Relaxed structures from a DFT study of interstitial Co at the Lomer edge dislocation in Ge (Fd-3m)

They can include metastable forms and reference structures, such as a clean host or a free molecule. Learned potentials proposed many of the starting structures, and made any amorphous part.

The defect in the perfect supercell (CoGe576, charge +1, net moment 2 μB), relaxed in r2SCAN:
577
Lattice="20.8635 -19.6703 0 20.8635 19.6703 0 0 0 16.0607" pbc="T T T"
Ge 20.864 -17.211 0
Ge 23.182 -16.393 0
Ge 16.228 -13.93 0
Ge 23.179 -13.935 0
Ge 18.546 -13.112 0
Ge 25.497 -13.119 0
Ge 11.591 -10.654 0
Ge 18.544 -10.654 0
Ge 25.49 -10.661 0
Ge 27.813 -9.856 0
Ge 13.909 -9.835 0
Ge 20.862 -9.835 0
Ge 13.909 -7.377 0
Ge 20.86 -7.377 0
Ge 27.756 -7.399 0
Ge 9.274 -6.557 0
Ge 16.226 -6.557 0
Ge 23.177 -6.556 0
Ge 30.076 -6.579 -0.001
Ge 9.273 -4.099 0
Ge 16.226 -4.099 0
Ge 23.178 -4.098 0
Ge 30.118 -4.087 -0.001
Ge 37.107 -4.094 0
Ge 4.639 -3.278 0
Ge 11.591 -3.28 0
Ge 18.544 -3.279 0
Ge 25.495 -3.275 0
Ge 32.454 -3.216 -0.001
Ge 4.637 -0.82 0
Ge 11.591 -0.822 0
Ge 18.545 -0.821 0
Ge 25.496 -0.817 0
Ge 32.454 -0.755 -0.001
Ge 39.412 -0.816 -0.001
Ge 0.004 0.002 0
Ge 6.955 -0.002 0
Ge 13.909 -0.003 0
Ge 20.862 0 0
Ge 27.813 0.003 -0.001
Ge 34.79 0.009 0
Ge 6.954 2.456 0
Ge 13.91 2.455 0
Ge 20.864 2.458 0
Ge 27.817 2.461 0
Ge 34.775 2.468 0
Ge 9.272 3.273 0
Ge 16.228 3.274 0
Ge 23.181 3.279 0
Ge 30.134 3.282 0
Ge 37.094 3.282 0
Ge 9.27 5.731 0
Ge 16.23 5.732 0
Ge 23.183 5.737 0
Ge 30.136 5.74 0
Ge 11.591 6.54 0
Ge 18.547 6.553 0
Ge 25.5 6.558 0
Ge 32.454 6.558 0
Ge 11.591 8.996 -0.001
Ge 18.55 9.012 0
Ge 25.501 9.016 0
Ge 13.902 9.818 0
Ge 20.867 9.834 0
Ge 27.819 9.836 0
Ge 13.927 12.279 0
Ge 20.869 12.292 0
Ge 27.819 12.294 0
Ge 16.24 13.124 -0.001
Ge 23.186 13.114 0
Ge 23.185 15.572 0
Ge 18.56 16.397 0
Ge 19.705 -16.391 2.007
Ge 19.703 -13.933 2.007
Ge 26.657 -13.935 2.008
Ge 15.068 -13.112 2.008
Ge 22.021 -13.115 2.008
Ge 15.068 -10.654 2.007
Ge 22.019 -10.656 2.008
Ge 28.974 -10.66 2.012
Ge 10.432 -9.835 2.007
Ge 17.386 -9.835 2.007
Ge 24.337 -9.837 2.009
Ge 10.432 -7.377 2.007
Ge 17.385 -7.377 2.007
Ge 24.33 -7.379 2.009
Ge 31.287 -7.391 2.022
Ge 12.75 -6.557 2.007
Ge 19.702 -6.557 2.008
Ge 26.646 -6.552 2.022
Ge 5.797 -4.098 2.008
Ge 12.75 -4.099 2.007
Ge 19.703 -4.099 2.007
Ge 26.654 -4.095 2.007
Ge 33.624 -4.087 2.022
Ge 8.115 -3.279 2.007
Ge 15.068 -3.28 2.007
Ge 22.02 -3.278 2.008
Ge 28.973 -3.276 2.023
Ge 35.949 -3.276 2.002
Ge 1.161 -0.819 2.007
Ge 8.114 -0.821 2.007
Ge 15.068 -0.822 2.008
Ge 22.021 -0.82 2.007
Ge 28.972 -0.817 2.007
Ge 35.935 -0.817 2.012
Ge 3.479 0 2.007
Ge 10.432 -0.003 2.007
Ge 17.386 -0.002 2.007
Ge 24.338 0.002 2.008
Ge 31.286 0.01 2.022
Ge 38.254 0.002 2.008
Ge 3.477 2.458 2.007
Ge 10.432 2.455 2.008
Ge 17.387 2.456 2.008
Ge 24.34 2.46 2.007
Ge 31.294 2.469 2.009
Ge 38.25 2.46 2.008
Ge 5.796 3.276 2.008
Ge 12.75 3.273 2.008
Ge 19.704 3.277 2.007
Ge 26.657 3.28 2.008
Ge 33.614 3.281 2.009
Ge 12.752 5.731 2.009
Ge 19.707 5.735 2.007
Ge 26.659 5.738 2.007
Ge 33.614 5.74 2.008
Ge 8.114 6.551 2.008
Ge 15.069 6.551 2.006
Ge 22.024 6.556 2.007
Ge 28.977 6.558 2.008
Ge 15.075 9.01 2.006
Ge 22.025 9.014 2.007
Ge 28.978 9.017 2.007
Ge 10.434 9.817 2.001
Ge 17.391 9.832 2.006
Ge 24.343 9.835 2.007
Ge 17.393 12.289 2.006
Ge 24.343 12.293 2.007
Ge 19.71 13.114 2.006
Ge 26.661 13.114 2.007
Ge 19.71 15.572 2.009
Ge 22.028 16.393 2.008
Ge 33.644 -6.579 2.058
Ge 20.864 -17.211 4.015
Ge 23.182 -16.392 4.015
Ge 16.227 -13.932 4.015
Ge 23.18 -13.934 4.015
Ge 18.545 -13.114 4.015
Ge 25.499 -13.116 4.016
Ge 11.591 -10.654 4.015
Ge 18.544 -10.655 4.015
Ge 25.497 -10.657 4.016
Ge 13.909 -9.835 4.015
Ge 20.861 -9.836 4.016
Ge 27.815 -9.839 4.018
Ge 13.908 -7.377 4.015
Ge 20.859 -7.378 4.016
Ge 27.815 -7.381 4.018
Ge 9.273 -6.557 4.015
Ge 16.226 -6.557 4.015
Ge 23.176 -6.556 4.018
Ge 30.129 -6.546 4.024
Ge 9.273 -4.099 4.015
Ge 16.226 -4.099 4.015
Ge 23.179 -4.098 4.015
Ge 30.129 -4.094 4.026
Ge 37.095 -4.095 4.018
Ge 4.639 -3.278 4.015
Ge 11.591 -3.28 4.015
Ge 18.544 -3.279 4.015
Ge 25.496 -3.276 4.017
Ge 32.441 -3.276 4.025
Ge 4.637 -0.82 4.015
Ge 11.591 -0.822 4.015
Ge 18.545 -0.821 4.015
Ge 25.496 -0.818 4.016
Ge 32.458 -0.817 4.018
Ge 39.412 -0.818 4.016
Ge 0.003 0.001 4.015
Ge 6.955 -0.001 4.015
Ge 13.909 -0.002 4.015
Ge 20.862 0 4.015
Ge 27.814 0.002 4.017
Ge 34.775 0.003 4.018
Ge 6.954 2.457 4.015
Ge 13.91 2.456 4.016
Ge 20.864 2.458 4.015
Ge 27.817 2.461 4.015
Ge 34.773 2.461 4.016
Ge 9.273 3.274 4.015
Ge 16.227 3.276 4.015
Ge 23.181 3.279 4.015
Ge 30.134 3.283 4.018
Ge 37.092 3.28 4.015
Ge 9.272 5.732 4.016
Ge 16.23 5.734 4.015
Ge 23.183 5.737 4.015
Ge 30.136 5.741 4.016
Ge 11.589 6.55 4.015
Ge 18.547 6.554 4.015
Ge 25.5 6.558 4.015
Ge 32.454 6.558 4.016
Ge 11.589 9.01 4.018
Ge 18.549 9.013 4.015
Ge 25.501 9.016 4.015
Ge 13.911 9.814 4.017
Ge 20.866 9.834 4.015
Ge 27.819 9.836 4.015
Ge 20.867 12.292 4.015
Ge 27.819 12.294 4.015
Ge 16.247 13.118 4.017
Ge 23.184 13.114 4.015
Ge 23.185 15.572 4.016
Ge 18.551 16.395 4.015
Ge 13.942 12.27 4.066
Ge 19.705 -16.391 6.023
Ge 19.704 -13.933 6.022
Ge 26.657 -13.936 6.023
Ge 15.068 -13.113 6.023
Ge 22.022 -13.114 6.023
Ge 15.067 -10.655 6.023
Ge 22.02 -10.656 6.023
Ge 28.974 -10.66 6.024
Ge 10.432 -9.834 6.023
Ge 17.385 -9.835 6.023
Ge 24.338 -9.836 6.023
Ge 10.432 -7.376 6.023
Ge 17.384 -7.377 6.023
Ge 24.337 -7.378 6.023
Ge 31.292 -7.382 6.025
Ge 12.749 -6.557 6.023
Ge 19.702 -6.557 6.024
Ge 26.655 -6.556 6.024
Ge 33.605 -6.552 6.035
Ge 5.797 -4.098 6.023
Ge 12.75 -4.099 6.023
Ge 19.703 -4.099 6.022
Ge 26.654 -4.098 6.024
Ge 33.617 -4.094 6.025
Ge 8.114 -3.279 6.023
Ge 15.068 -3.279 6.023
Ge 22.02 -3.278 6.023
Ge 28.968 -3.272 6.03
Ge 35.934 -3.274 6.024
Ge 1.161 -0.819 6.023
Ge 8.114 -0.821 6.023
Ge 15.068 -0.821 6.023
Ge 22.021 -0.82 6.023
Ge 28.975 -0.815 6.024
Ge 35.935 -0.816 6.024
Ge 3.479 0 6.023
Ge 10.432 -0.002 6.023
Ge 17.386 -0.001 6.022
Ge 24.338 0.002 6.023
Ge 31.293 0.003 6.024
Ge 38.253 0.002 6.023
Ge 3.477 2.458 6.023
Ge 10.432 2.456 6.023
Ge 17.387 2.457 6.022
Ge 24.34 2.46 6.023
Ge 31.296 2.462 6.023
Ge 38.251 2.46 6.023
Ge 5.795 3.276 6.023
Ge 12.75 3.275 6.022
Ge 19.704 3.277 6.022
Ge 26.657 3.28 6.022
Ge 33.613 3.281 6.023
Ge 12.751 5.734 6.023
Ge 19.706 5.735 6.022
Ge 26.659 5.739 6.022
Ge 33.613 5.739 6.023
Ge 15.07 6.55 6.024
Ge 8.112 6.553 6.023
Ge 22.024 6.556 6.022
Ge 28.976 6.559 6.023
Ge 15.075 9.007 6.028
Ge 22.025 9.014 6.022
Ge 28.977 9.017 6.023
Ge 10.428 9.831 6.024
Ge 17.39 9.832 6.023
Ge 24.342 9.835 6.022
Ge 17.396 12.29 6.028
Ge 24.343 12.293 6.022
Ge 19.712 13.114 6.024
Ge 26.66 13.114 6.022
Ge 19.707 15.572 6.023
Ge 22.025 16.393 6.022
Ge 20.864 -17.211 8.03
Ge 23.182 -16.392 8.03
Ge 16.227 -13.932 8.03
Ge 23.18 -13.934 8.03
Ge 18.545 -13.113 8.03
Ge 25.498 -13.115 8.03
Ge 11.591 -10.654 8.03
Ge 18.544 -10.655 8.03
Ge 25.497 -10.657 8.03
Ge 13.909 -9.835 8.03
Ge 20.862 -9.836 8.03
Ge 27.814 -9.838 8.03
Ge 13.908 -7.377 8.03
Ge 20.862 -7.378 8.03
Ge 27.814 -7.379 8.03
Ge 9.273 -6.556 8.03
Ge 16.226 -6.557 8.03
Ge 23.179 -6.557 8.03
Ge 30.13 -6.556 8.03
Ge 9.273 -4.098 8.03
Ge 16.227 -4.099 8.03
Ge 23.178 -4.099 8.03
Ge 30.135 -4.098 8.03
Ge 37.095 -4.098 8.03
Ge 4.638 -3.278 8.03
Ge 11.591 -3.279 8.03
Ge 18.544 -3.279 8.03
Ge 25.494 -3.277 8.03
Ge 32.451 -3.273 8.03
Ge 4.637 -0.82 8.03
Ge 11.591 -0.821 8.03
Ge 18.544 -0.82 8.03
Ge 25.498 -0.818 8.03
Ge 32.455 -0.816 8.03
Ge 39.411 -0.818 8.03
Ge 0.002 0.001 8.03
Ge 6.955 -0.001 8.03
Ge 13.909 -0.001 8.03
Ge 20.862 0 8.03
Ge 27.814 0.005 8.03
Ge 34.773 0.004 8.03
Ge 6.955 2.457 8.03
Ge 13.91 2.457 8.03
Ge 20.864 2.458 8.03
Ge 27.817 2.462 8.03
Ge 34.773 2.462 8.03
Ge 9.273 3.275 8.03
Ge 16.228 3.274 8.03
Ge 23.181 3.279 8.03
Ge 30.135 3.28 8.03
Ge 37.091 3.28 8.03
Ge 9.272 5.734 8.03
Ge 16.231 5.732 8.03
Ge 23.183 5.737 8.03
Ge 30.136 5.739 8.03
Ge 11.59 6.553 8.03
Ge 18.547 6.554 8.03
Ge 25.5 6.558 8.03
Ge 32.454 6.558 8.03
Ge 11.591 9.011 8.03
Ge 18.55 9.012 8.03
Ge 25.501 9.016 8.03
Ge 13.908 9.831 8.03
Ge 20.867 9.834 8.03
Ge 27.818 9.837 8.03
Ge 13.916 12.289 8.03
Ge 20.87 12.292 8.03
Ge 27.818 12.295 8.03
Ge 16.231 13.115 8.03
Ge 23.186 13.114 8.03
Ge 23.183 15.572 8.03
Ge 18.549 16.394 8.03
Ge 19.705 -16.391 10.037
Ge 19.704 -13.933 10.038
Ge 26.657 -13.936 10.037
Ge 15.068 -13.113 10.038
Ge 22.022 -13.114 10.037
Ge 15.067 -10.655 10.038
Ge 22.02 -10.656 10.038
Ge 28.974 -10.66 10.036
Ge 10.432 -9.834 10.038
Ge 17.385 -9.835 10.038
Ge 24.338 -9.836 10.037
Ge 10.432 -7.376 10.038
Ge 17.384 -7.377 10.037
Ge 24.337 -7.378 10.038
Ge 31.292 -7.382 10.035
Ge 12.749 -6.557 10.038
Ge 19.702 -6.557 10.037
Ge 26.655 -6.556 10.036
Ge 33.605 -6.552 10.025
Ge 5.797 -4.098 10.037
Ge 12.75 -4.099 10.038
Ge 19.703 -4.099 10.038
Ge 26.653 -4.098 10.036
Ge 33.617 -4.094 10.035
Ge 8.114 -3.279 10.038
Ge 15.068 -3.279 10.038
Ge 22.02 -3.278 10.038
Ge 28.968 -3.272 10.029
Ge 35.934 -3.274 10.036
Ge 1.161 -0.819 10.037
Ge 8.114 -0.821 10.038
Ge 15.068 -0.821 10.038
Ge 22.021 -0.82 10.038
Ge 28.975 -0.815 10.036
Ge 35.934 -0.817 10.036
Ge 3.479 0 10.037
Ge 10.432 -0.002 10.038
Ge 17.386 -0.001 10.038
Ge 24.338 0.002 10.037
Ge 31.293 0.003 10.036
Ge 38.253 0.002 10.037
Ge 3.477 2.458 10.037
Ge 10.432 2.456 10.037
Ge 17.387 2.457 10.038
Ge 24.34 2.46 10.038
Ge 31.295 2.462 10.037
Ge 38.251 2.46 10.037
Ge 5.795 3.276 10.037
Ge 12.75 3.275 10.038
Ge 19.705 3.277 10.038
Ge 26.657 3.28 10.038
Ge 33.613 3.281 10.037
Ge 12.751 5.734 10.037
Ge 19.706 5.735 10.038
Ge 26.659 5.739 10.038
Ge 33.613 5.739 10.038
Ge 15.07 6.55 10.037
Ge 8.112 6.553 10.037
Ge 22.024 6.556 10.038
Ge 28.976 6.559 10.037
Ge 15.074 9.007 10.032
Ge 22.025 9.014 10.038
Ge 28.977 9.017 10.037
Ge 10.428 9.831 10.036
Ge 17.39 9.832 10.037
Ge 24.342 9.835 10.038
Ge 17.395 12.29 10.033
Ge 24.343 12.293 10.038
Ge 19.712 13.114 10.036
Ge 26.66 13.114 10.038
Ge 19.707 15.572 10.037
Ge 22.025 16.393 10.038
Ge 20.864 -17.211 12.045
Ge 23.182 -16.392 12.045
Ge 16.227 -13.932 12.045
Ge 23.18 -13.934 12.045
Ge 18.545 -13.113 12.045
Ge 25.499 -13.116 12.045
Ge 11.591 -10.654 12.045
Ge 18.543 -10.655 12.045
Ge 25.497 -10.657 12.044
Ge 13.909 -9.835 12.045
Ge 20.861 -9.836 12.045
Ge 27.815 -9.839 12.043
Ge 13.908 -7.377 12.045
Ge 20.859 -7.378 12.045
Ge 27.815 -7.381 12.042
Ge 9.273 -6.557 12.046
Ge 16.226 -6.557 12.045
Ge 23.176 -6.556 12.043
Ge 30.128 -6.546 12.035
Ge 9.273 -4.099 12.045
Ge 16.226 -4.099 12.045
Ge 23.179 -4.098 12.046
Ge 30.128 -4.094 12.033
Ge 37.095 -4.095 12.042
Ge 4.639 -3.278 12.045
Ge 11.591 -3.28 12.045
Ge 18.544 -3.279 12.046
Ge 25.496 -3.276 12.043
Ge 32.441 -3.276 12.035
Ge 4.637 -0.82 12.045
Ge 11.591 -0.822 12.045
Ge 18.545 -0.821 12.046
Ge 25.496 -0.818 12.044
Ge 32.457 -0.816 12.041
Ge 39.412 -0.818 12.044
Ge 0.003 0.001 12.045
Ge 6.955 -0.001 12.045
Ge 13.909 -0.002 12.045
Ge 20.862 0 12.045
Ge 27.814 0.002 12.043
Ge 34.775 0.003 12.042
Ge 6.954 2.457 12.045
Ge 13.91 2.456 12.045
Ge 20.864 2.458 12.045
Ge 27.817 2.461 12.045
Ge 34.773 2.461 12.044
Ge 9.273 3.274 12.045
Ge 16.228 3.276 12.046
Ge 23.181 3.279 12.045
Ge 30.134 3.283 12.043
Ge 37.092 3.28 12.045
Ge 9.272 5.732 12.044
Ge 16.23 5.734 12.045
Ge 23.183 5.737 12.045
Ge 30.136 5.741 12.044
Ge 11.589 6.55 12.046
Ge 18.547 6.554 12.045
Ge 25.5 6.558 12.046
Ge 32.454 6.558 12.045
Ge 11.588 9.01 12.042
Ge 18.549 9.013 12.045
Ge 25.501 9.016 12.045
Ge 13.911 9.813 12.043
Ge 20.866 9.834 12.045
Ge 27.819 9.836 12.045
Ge 13.941 12.27 11.995
Ge 20.867 12.292 12.045
Ge 27.819 12.294 12.045
Ge 16.247 13.118 12.044
Ge 23.184 13.114 12.046
Ge 23.185 15.572 12.045
Ge 18.551 16.395 12.046
Ge 28.974 -10.66 14.049
Ge 31.286 -7.391 14.037
Ge 26.646 -6.552 14.039
Ge 33.642 -6.579 14.002
Ge 33.624 -4.086 14.037
Ge 28.973 -3.276 14.036
Ge 35.935 -0.817 14.048
Ge 31.286 0.01 14.038
Ge 19.705 -16.392 14.053
Ge 19.703 -13.933 14.053
Ge 26.657 -13.935 14.052
Ge 15.068 -13.112 14.053
Ge 22.021 -13.115 14.053
Ge 15.068 -10.654 14.053
Ge 22.019 -10.656 14.053
Ge 10.432 -9.835 14.053
Ge 17.386 -9.835 14.053
Ge 24.337 -9.837 14.051
Ge 10.432 -7.377 14.053
Ge 17.385 -7.377 14.053
Ge 24.33 -7.379 14.051
Ge 12.75 -6.557 14.053
Ge 19.702 -6.557 14.053
Ge 5.797 -4.098 14.053
Ge 12.75 -4.099 14.053
Ge 19.703 -4.099 14.053
Ge 26.654 -4.095 14.053
Ge 8.115 -3.279 14.053
Ge 15.068 -3.28 14.053
Ge 22.02 -3.278 14.053
Ge 35.949 -3.276 14.059
Ge 1.161 -0.819 14.053
Ge 8.114 -0.821 14.053
Ge 15.068 -0.822 14.053
Ge 22.021 -0.82 14.053
Ge 28.972 -0.817 14.053
Ge 3.479 0 14.053
Ge 10.432 -0.003 14.053
Ge 17.386 -0.002 14.053
Ge 24.338 0.002 14.052
Ge 38.254 0.001 14.052
Ge 3.477 2.458 14.053
Ge 10.432 2.455 14.053
Ge 17.387 2.456 14.053
Ge 24.34 2.46 14.053
Ge 31.294 2.469 14.051
Ge 38.25 2.46 14.052
Ge 5.796 3.277 14.053
Ge 12.75 3.272 14.052
Ge 19.705 3.277 14.053
Ge 26.657 3.28 14.053
Ge 33.614 3.282 14.051
Ge 12.752 5.73 14.051
Ge 19.707 5.735 14.053
Ge 26.659 5.738 14.053
Ge 33.614 5.74 14.053
Ge 8.114 6.551 14.052
Ge 15.069 6.55 14.054
Ge 22.024 6.556 14.053
Ge 28.977 6.558 14.053
Ge 15.075 9.01 14.054
Ge 22.025 9.014 14.053
Ge 28.978 9.017 14.053
Ge 10.434 9.818 14.059
Ge 17.391 9.831 14.053
Ge 24.342 9.835 14.053
Ge 17.393 12.289 14.054
Ge 24.343 12.294 14.053
Ge 19.71 13.114 14.054
Ge 26.661 13.114 14.053
Ge 19.71 15.572 14.051
Ge 22.028 16.393 14.052
Co 32.457 -5.738 16.058
